Relaxed structures from a DFT study of one Ir atom on free-standing monolayer 1T-PtSe2 with two Se vacancies, one in each face and as close as they can be

They can include metastable forms and reference structures, such as a clean host or a free molecule. Learned potentials proposed many of the starting structures, and made any amorphous part.

A slab (IrPt16Se30, net moment 3 μB), relaxed in r2SCAN+rVV10:
47
Lattice="14.737 0 0 -7.3685 12.7626 0 0 0 17" pbc="T T F"
Se 0.885 2.607 7.136
Se 4.665 2.696 7.149
Se -0.935 5.844 7.138
Se -2.777 9.034 7.138
Se 0.933 9.049 7.143
Se -4.67 12.229 7.137
Se 11.939 2.648 7.171
Se 8.291 2.652 7.218
Se 10.118 5.844 7.194
Se 2.765 5.851 7.182
Se 6.44 5.858 7.218
Se 8.26 9.019 7.172
Se 4.646 9.102 7.215
Se -0.922 12.235 7.182
Se 2.835 12.239 7.215
Pt 2.749 1.59 8.429
Pt 6.436 1.589 8.526
Pt 10.148 1.591 8.547
Pt 13.805 1.59 8.499
Pt 0.901 4.763 8.463
Pt 4.592 4.783 8.526
Pt 8.283 4.785 8.529
Pt 11.972 4.78 8.496
Pt -0.922 7.978 8.458
Pt 2.775 7.995 8.49
Pt 6.45 7.997 8.547
Pt 10.123 7.981 8.496
Pt -2.795 11.165 8.463
Pt 0.941 11.172 8.489
Pt 8.277 11.163 8.5
Pt 4.641 11.19 8.587
Ir 0.897 0.52 9.796
Se 4.541 0.519 9.802
Se -0.918 3.716 9.783
Se 2.718 3.677 9.802
Se -2.744 6.926 9.814
Se 0.905 6.914 9.795
Se -4.612 10.113 9.783
Se -0.93 10.093 9.795
Se 2.733 10.089 9.832
Se 8.29 0.515 9.852
Se 12.037 0.535 9.863
Se 6.434 3.717 9.853
Se 10.138 3.728 9.853
Se 4.589 6.925 9.852
Se 8.295 6.919 9.853
Se 6.48 10.16 9.864

A slab (IrPt16Se30, net moment 3 μB), relaxed in r2SCAN+rVV10:
47
Lattice="14.737 0 0 -7.3685 12.7626 0 0 0 17" pbc="T T F"
Se -4.233 12.587 6.844
Se 8.123 8.595 7.006
Pt -5.798 10.795 7.06
Se -2.803 9.045 7.189
Se -0.961 5.825 7.343
Se 0.919 9.058 7.321
Se -0.814 12.29 7.297
Se 0.807 2.56 7.376
Se 8.338 2.67 7.411
Se 4.682 2.771 7.361
Se 2.738 5.826 7.411
Se 6.39 5.759 7.404
Se 10.119 5.777 7.379
Se 4.593 9.111 7.415
Se 2.847 12.257 7.438
Se 12.036 2.619 7.498
Pt -2.761 11.263 8.435
Pt 2.732 1.606 8.521
Pt 10.045 7.974 8.529
Pt -0.964 7.996 8.597
Pt 6.45 1.619 8.685
Pt 0.859 4.732 8.675
Pt 8.275 4.778 8.737
Pt 11.958 4.79 8.732
Pt 2.728 7.988 8.693
Pt 6.404 7.981 8.687
Pt 0.933 11.184 8.677
Pt 13.867 1.432 8.84
Pt 10.184 1.594 8.79
Pt 4.558 4.785 8.79
Pt 4.619 11.179 8.835
Ir 7.707 11.987 8.976
Se -4.924 10.423 9.393
Se 4.535 0.528 9.877
Se -2.828 7.021 9.943
Se -1.027 10.131 9.894
Se 8.279 0.534 10.03
Se 2.655 3.603 10.01
Se -0.933 3.694 10.039
Se 0.84 6.918 9.975
Se 8.275 6.952 9.98
Se 2.704 10.076 10.034
Se 6.543 10.237 9.965
Se 6.431 3.715 10.077
Se 10.127 3.744 10.091
Se 4.56 6.961 10.077
Se 12.012 0.501 10.156

A slab (IrPt16Se30, net moment 3 μB), relaxed in r2SCAN+rVV10:
47
Lattice="14.737 0 0 -7.3685 12.7626 0 0 0 17" pbc="T T F"
Se -4.239 12.601 6.891
Se 8.162 8.714 7.092
Se -2.743 9.006 7.142
Se -0.834 12.298 7.221
Se 8.32 2.688 7.336
Se 4.704 2.786 7.295
Se -0.938 5.806 7.318
Se 10.121 5.766 7.297
Se 0.921 9.033 7.303
Se 0.83 2.588 7.395
Se 11.998 2.627 7.427
Se 2.74 5.825 7.376
Se 6.409 5.863 7.389
Se 4.558 9.093 7.44
Se 2.811 12.219 7.41
Pt -5.812 10.934 7.542
Pt -2.722 11.223 8.412
Ir 6.92 11.933 8.4
Pt 2.813 1.668 8.524
Pt 10.109 7.94 8.498
Pt 6.458 1.624 8.619
Pt -0.951 7.97 8.58
Pt 0.894 11.172 8.63
Pt 10.139 1.594 8.709
Pt 0.874 4.751 8.68
Pt 4.576 4.793 8.729
Pt 8.277 4.792 8.677
Pt 11.961 4.769 8.675
Pt 2.711 7.968 8.697
Pt 6.413 8.007 8.71
Pt 13.764 1.522 8.766
Pt 4.485 11.124 8.882
Se -4.679 10.194 9.559
Se 4.581 0.518 9.847
Se -2.799 6.962 9.914
Se -1.014 10.105 9.873
Se 8.257 0.529 9.973
Se 2.697 3.655 10.007
Se 6.442 3.72 10.024
Se 10.112 3.735 10.021
Se 0.842 6.91 9.982
Se 8.316 6.949 9.957
Se 6.477 10.219 9.998
Se 11.934 0.526 10.109
Se -0.946 3.782 10.061
Se 4.556 6.943 10.064
Se 2.556 10.034 10.085

A slab (IrPt16Se30, net moment 3 μB), relaxed in r2SCAN+rVV10:
47
Lattice="14.737 0 0 -7.3685 12.7626 0 0 0 17" pbc="T T F"
Se 11.756 2.751 7.005
Se 0.873 2.647 7.221
Se 4.615 2.664 7.194
Se 8.227 2.674 7.183
Se -0.898 5.849 7.15
Se 2.798 5.832 7.166
Se 6.447 5.84 7.216
Se 10.105 5.805 7.163
Se 8.338 8.932 7.19
Se -2.736 9.013 7.16
Se 0.946 9.042 7.155
Se -4.653 12.17 7.244
Se -0.917 12.25 7.166
Se 2.84 12.202 7.248
Se 4.659 9.136 7.274
Pt 2.717 1.556 8.472
Pt 6.41 1.582 8.536
Pt 10.12 1.6 8.491
Pt -1.142 2.064 8.454
Pt -2.76 4.784 8.477
Pt 0.945 4.809 8.507
Pt 4.595 4.76 8.537
Pt 8.277 4.775 8.537
Pt -4.556 7.913 8.506
Pt -0.89 7.969 8.487
Pt 2.79 7.978 8.489
Pt 6.477 7.998 8.55
Pt -2.734 11.141 8.497
Pt 0.929 11.163 8.493
Pt -6.268 10.956 8.593
Pt 4.543 11.151 8.731
Ir 6.722 12.548 8.811
Se 4.543 0.501 9.828
Se 8.288 0.522 9.834
Se 2.733 3.668 9.835
Se 10.137 3.721 9.828
Se -2.701 6.887 9.834
Se 0.95 6.936 9.821
Se 4.613 6.912 9.844
Se -0.894 10.083 9.819
Se 6.434 3.708 9.879
Se 8.318 6.897 9.865
Se -4.39 9.953 9.917
Se 2.643 10.023 9.885
Se 11.954 0.577 9.983
Se -0.891 4.002 9.98
Se 6.482 10.138 9.995

A slab (IrPt16Se30, net moment 3 μB), relaxed in r2SCAN+rVV10:
47
Lattice="14.737 0 0 -7.3685 12.7626 0 0 0 17" pbc="T T F"
Se -0.93 5.892 7.141
Se 2.776 5.906 7.144
Se -2.777 9.084 7.144
Se 0.935 9.096 7.137
Se -0.933 12.288 7.143
Se 0.873 2.66 7.151
Se 4.599 2.718 7.165
Se 8.286 2.714 7.186
Se 6.449 5.897 7.189
Se 10.105 5.9 7.178
Se 4.651 9.12 7.173
Se 8.281 9.089 7.214
Se -4.681 12.268 7.156
Se 2.827 12.292 7.184
Pt 6.481 12.298 7.173
Se 12.017 2.676 7.255
Pt 2.719 1.618 8.43
Pt 6.414 1.645 8.486
Pt 10.144 1.648 8.518
Ir -0.948 1.655 8.489
Pt -2.766 4.836 8.493
Pt 0.916 4.824 8.452
Pt 4.584 4.817 8.497
Pt 8.283 4.832 8.52
Pt -4.608 8.031 8.503
Pt -0.917 8.027 8.461
Pt 2.777 8.041 8.47
Pt 6.461 8.039 8.524
Pt -6.434 11.185 8.514
Pt -2.783 11.217 8.458
Pt 0.931 11.227 8.461
Pt 4.626 11.218 8.548
Se 4.54 0.568 9.792
Se 8.262 0.578 9.804
Se 12.026 0.595 9.843
Se 2.716 3.713 9.784
Se -0.899 3.763 9.781
Se 6.429 3.76 9.838
Se 10.134 3.776 9.843
Se -2.749 6.976 9.804
Se 0.923 6.969 9.783
Se 4.599 6.959 9.809
Se 2.733 10.149 9.82
Se -4.582 10.163 9.828
Se -0.919 10.156 9.779
Se 8.296 6.958 9.855
Se 6.471 10.185 9.863

A slab (IrPt16Se30, net moment 3 μB), relaxed in r2SCAN+rVV10:
47
Lattice="14.737 0 0 -7.3685 12.7626 0 0 0 17" pbc="T T F"
Se 0.974 2.68 6.771
Se -4.605 12.225 6.814
Se 4.776 2.783 6.903
Se 8.251 8.939 6.949
Se 11.848 2.699 7.032
Se -0.981 5.843 6.975
Se 2.738 5.879 6.991
Se 6.426 5.905 7.024
Se 10.07 5.868 7.01
Se -2.787 9.037 6.965
Se 0.903 9.076 7.013
Se -0.913 12.254 7.006
Se 8.325 2.684 7.086
Se 4.597 9.205 7.113
Se 2.793 12.265 7.18
Pt 2.867 1.655 8.025
Pt 0.371 0.775 8.085
Pt -6.393 11.114 8.183
Pt 6.441 1.626 8.338
Pt 0.854 4.718 8.252
Pt 4.58 4.822 8.322
Pt 11.912 4.824 8.334
Pt -0.948 7.978 8.301
Pt 2.735 8.003 8.341
Pt 10.107 7.996 8.324
Pt -2.807 11.181 8.262
Pt 8.25 4.829 8.373
Pt 6.428 8.047 8.372
Pt 0.894 11.181 8.384
Pt 10.091 1.634 8.489
Pt 4.563 11.237 8.595
Ir 12.962 1.534 8.754
Se 4.504 0.57 9.531
Se 2.716 3.646 9.526
Se -1.023 3.677 9.637
Se 0.872 6.864 9.615
Se -4.628 10.136 9.582
Se 6.544 10.218 9.646
Se 8.207 0.535 9.745
Se 6.399 3.757 9.681
Se 10.082 3.809 9.743
Se -2.776 6.952 9.661
Se 4.567 6.953 9.679
Se 8.26 6.96 9.679
Se -0.989 10.09 9.652
Se 2.597 10.018 9.784
Se 11.637 0.327 10.229

A slab (IrPt16Se30, net moment 3 μB), relaxed in r2SCAN+rVV10:
47
Lattice="14.737 0 0 -7.3685 12.7626 0 0 0 17" pbc="T T F"
Se 8.077 2.713 6.91
Se 4.589 2.664 7.023
Se 11.9 2.701 7.02
Se 2.693 5.831 7.034
Se 6.38 5.84 6.977
Se -0.949 5.863 7.042
Se 10.083 5.861 6.98
Se 8.226 9.043 6.969
Se -2.799 9.065 6.958
Se 0.912 9.074 7.001
Se 4.603 9.113 7.038
Se -0.941 12.248 7.022
Se -4.747 12.265 7.003
Se 2.914 12.232 7.142
Se 0.79 2.589 7.177
Pt 10.016 1.678 8.221
Pt 2.699 1.599 8.288
Pt 4.551 4.774 8.343
Pt 8.232 4.782 8.293
Pt -0.947 8.022 8.315
Pt 2.749 8.011 8.335
Pt 6.428 7.965 8.324
Pt 10.079 8.017 8.29
Pt -2.837 11.189 8.289
Pt 0.934 11.195 8.339
Pt 8.209 11.216 8.334
Pt 6.385 1.592 8.366
Pt 0.87 4.782 8.41
Pt 11.91 4.861 8.356
Pt 4.702 11.134 8.539
Pt -0.018 0.961 8.805
Ir 12.443 2.3 9.257
Se 8.31 0.57 9.643
Se 8.272 6.904 9.635
Se -4.682 10.144 9.578
Se -0.962 10.144 9.627
Se 4.503 0.516 9.658
Se 2.717 3.681 9.685
Se 6.413 3.736 9.663
Se 10.127 3.697 9.72
Se 4.577 6.916 9.656
Se -2.815 7.025 9.658
Se 0.891 6.98 9.674
Se 6.545 10.016 9.713
Se 2.697 10.089 9.706
Se -0.955 4.112 9.971
Se 12.843 0.131 10.089

A slab (IrPt16Se30, net moment 3 μB), relaxed in r2SCAN+rVV10:
47
Lattice="14.737 0 0 -7.3685 12.7626 0 0 0 17" pbc="T T F"
Se 11.693 2.752 6.731
Se 7.94 2.871 7.04
Se -0.917 5.824 7.101
Se -2.79 9.039 7.149
Se 2.99 12.297 7.055
Se 0.9 2.537 7.21
Se 4.545 2.717 7.203
Se 2.721 5.851 7.217
Se 10.054 5.921 7.153
Se 6.354 5.964 7.228
Se 0.944 9.058 7.177
Se -4.701 12.234 7.213
Se -0.915 12.258 7.172
Se 4.606 9.13 7.35
Se 8.245 9.107 7.29
Ir 12.29 0.774 7.963
Pt 9.852 1.748 8.044
Pt 11.939 4.709 8.326
Pt -0.931 7.958 8.449
Pt 2.741 1.567 8.482
Pt 6.358 1.633 8.505
Pt 0.871 4.718 8.471
Pt 8.2 4.868 8.495
Pt -4.618 8.008 8.535
Pt -2.788 11.169 8.474
Pt 0.978 11.207 8.484
Pt 4.538 4.803 8.561
Pt 2.732 7.977 8.558
Pt -6.472 11.305 8.638
Pt 6.452 8.043 8.656
Pt 4.747 11.069 8.873
Pt -0.136 1.22 8.977
Se 10.078 3.665 9.61
Se 8.339 0.625 9.687
Se -0.959 3.536 9.684
Se 4.541 0.501 9.846
Se -2.747 6.821 9.75
Se 0.856 6.863 9.808
Se -4.582 10.143 9.848
Se -0.899 10.097 9.769
Se 2.688 3.666 9.852
Se 6.397 3.755 9.858
Se 4.568 6.925 9.914
Se 8.313 6.938 9.909
Se 2.653 10.063 9.935
Se 6.61 10.111 10.039
Se 12.693 0.288 10.269

A slab (IrPt16Se30, net moment 3 μB), relaxed in r2SCAN+rVV10:
47
Lattice="14.737 0 0 -7.3685 12.7626 0 0 0 17" pbc="T T F"
Se 1.003 2.708 7.046
Se 4.748 2.74 7.121
Se -4.742 12.269 7.123
Se 12.039 2.413 7.234
Se 8.295 2.675 7.229
Se -0.953 5.791 7.184
Se 10.147 5.826 7.248
Se 2.781 5.854 7.158
Se 6.491 5.939 7.245
Se -2.832 9.027 7.159
Se 0.864 9.021 7.194
Se -0.973 12.228 7.189
Se 4.595 9.116 7.296
Se 8.228 9.173 7.282
Se 2.719 12.165 7.273
Ir 13.217 0.468 8.033
Pt 2.844 1.646 8.315
Pt -2.88 11.177 8.448
Pt 6.438 1.595 8.528
Pt 12.008 4.668 8.542
Pt 0.93 4.774 8.466
Pt 4.629 4.811 8.505
Pt -0.988 7.944 8.491
Pt 2.72 7.956 8.519
Pt 10.083 8.005 8.529
Pt -6.617 11.461 8.544
Pt 10.077 1.552 8.587
Pt 8.296 4.804 8.568
Pt 6.444 8.072 8.614
Pt 0.832 11.127 8.555
Pt 4.454 11.113 8.75
Pt 0.358 1.551 9.173
Se 4.511 0.542 9.763
Se 2.777 3.689 9.786
Se -2.804 6.874 9.821
Se 0.862 6.876 9.816
Se -1.067 10.07 9.821
Se -4.697 10.17 9.804
Se 8.218 0.493 9.891
Se -0.799 3.616 9.883
Se 6.441 3.732 9.864
Se 10.136 3.687 9.878
Se 4.582 6.931 9.862
Se 8.283 6.944 9.9
Se 2.553 9.976 9.949
Se 6.443 10.243 9.931
Se 11.882 0.492 9.954

A slab (IrPt16Se30, net moment 3 μB), relaxed in r2SCAN+rVV10:
47
Lattice="14.737 0 0 -7.3685 12.7626 0 0 0 17" pbc="T T F"
Se 0.881 2.599 7.136
Se -0.935 5.839 7.147
Se 2.772 5.833 7.148
Se -2.777 9.031 7.147
Se 0.927 9.042 7.146
Se -4.676 12.223 7.137
Se -0.929 12.244 7.148
Se 11.973 2.646 7.217
Se 4.627 2.67 7.168
Se 8.291 2.665 7.205
Se 6.455 5.845 7.205
Se 10.105 5.833 7.186
Se 8.279 9.044 7.218
Se 4.643 9.083 7.198
Se 2.82 12.24 7.198
Ir 6.463 12.238 7.204
Pt 2.719 1.568 8.413
Pt -0.916 1.595 8.5
Pt 6.42 1.587 8.51
Pt 10.156 1.594 8.537
Pt 0.911 4.762 8.453
Pt 4.585 4.764 8.51
Pt 8.283 4.781 8.542
Pt 11.975 4.777 8.504
Pt -0.922 7.974 8.47
Pt 2.769 7.976 8.473
Pt 6.46 7.996 8.538
Pt 10.126 7.979 8.504
Pt -6.443 11.169 8.5
Pt -2.787 11.168 8.453
Pt 0.925 11.17 8.473
Pt 4.611 11.169 8.571
Se 4.526 0.52 9.785
Se 8.282 0.524 9.818
Se -0.899 3.74 9.828
Se 2.714 3.656 9.785
Se -2.757 6.915 9.806
Se 0.921 6.901 9.781
Se 4.596 6.909 9.818
Se -4.578 10.111 9.829
Se -0.93 10.107 9.782
Se 12.031 0.53 9.863
Se 6.428 3.709 9.857
Se 10.138 3.724 9.862
Se 8.296 6.915 9.862
Se 2.696 10.063 9.85
Se 6.476 10.152 9.864

A slab (IrPt16Se30, net moment 3 μB), relaxed in r2SCAN+rVV10:
47
Lattice="14.737 0 0 -7.3685 12.7626 0 0 0 17" pbc="T T F"
Se -4.211 12.507 6.757
Se -0.866 12.26 7.247
Se 4.714 2.786 7.251
Se -2.769 8.968 7.269
Se 0.911 9.013 7.347
Se 0.759 2.507 7.416
Se 8.316 2.722 7.364
Se -0.951 5.802 7.365
Se 2.731 5.81 7.377
Se 6.429 5.93 7.431
Se 10.089 5.855 7.386
Se 8.276 9.033 7.36
Se 11.969 2.639 7.482
Se 4.581 9.126 7.516
Se 2.804 12.216 7.475
Pt -5.614 11.257 8.195
Pt 2.809 1.554 8.41
Pt -2.747 11.166 8.486
Pt 6.444 1.618 8.617
Pt 0.87 4.702 8.677
Pt 4.571 4.781 8.715
Pt 8.259 4.823 8.735
Pt 11.936 4.787 8.722
Pt -0.943 7.944 8.654
Pt 2.716 7.948 8.721
Pt -4.611 7.986 8.693
Pt 0.875 11.157 8.672
Pt 10.106 1.606 8.757
Pt 6.439 8.072 8.807
Ir 6.948 11.966 8.825
Pt 13.675 1.542 8.88
Pt 4.449 11.127 8.985
Se 4.566 0.516 9.82
Se 2.71 3.549 9.933
Se -1.012 10.098 9.93
Se 8.223 0.528 10.002
Se 6.418 3.707 10.02
Se -2.772 6.93 10.021
Se 0.872 6.853 10.004
Se -4.501 10.109 9.993
Se 10.087 3.746 10.069
Se -0.957 3.782 10.079
Se 4.566 6.915 10.067
Se 8.293 6.958 10.071
Se 2.521 10.004 10.127
Se 11.852 0.531 10.219
Se 6.348 10.166 10.243

A slab (Pt16Se30), relaxed in r2SCAN+rVV10:
46
Lattice="14.737 0 0 -7.3685 12.7626 0 0 0 17" pbc="T T F"
Se 0.852 2.571 7.13
Se -0.964 5.832 7.131
Se -2.822 9.05 7.13
Se 0.897 9.052 7.134
Se -4.739 12.254 7.13
Se 11.992 2.595 7.23
Se 4.609 2.686 7.183
Se 8.276 2.675 7.225
Se 2.733 5.843 7.172
Se 6.432 5.868 7.225
Se 10.091 5.852 7.213
Se 4.618 9.113 7.209
Se 8.221 9.126 7.231
Se -0.964 12.246 7.172
Se 2.811 12.243 7.209
Pt 2.691 1.579 8.407
Pt 0.871 4.74 8.446
Pt -0.96 7.979 8.441
Pt -2.85 11.185 8.446
Pt 13.849 1.486 8.499
Pt 6.398 1.596 8.525
Pt 4.559 4.781 8.525
Pt 11.962 4.755 8.5
Pt 2.743 7.995 8.475
Pt 10.077 8.02 8.5
Pt 0.904 11.179 8.474
Pt 8.19 11.289 8.5
Pt 10.152 1.59 8.553
Pt 8.262 4.796 8.558
Pt 6.431 8.035 8.554
Pt 4.611 11.196 8.593
Se 4.491 0.531 9.791
Se 8.266 0.529 9.827
Se -0.919 3.649 9.769
Se 2.684 3.662 9.791
Se -2.789 6.924 9.786
Se 0.869 6.907 9.774
Se 4.569 6.932 9.828
Se -0.974 10.1 9.774
Se 2.693 10.089 9.817
Se -4.69 10.18 9.769
Se 12.04 0.521 9.869
Se 6.405 3.723 9.865
Se 10.124 3.725 9.869
Se 8.266 6.943 9.869
Se 6.45 10.204 9.87
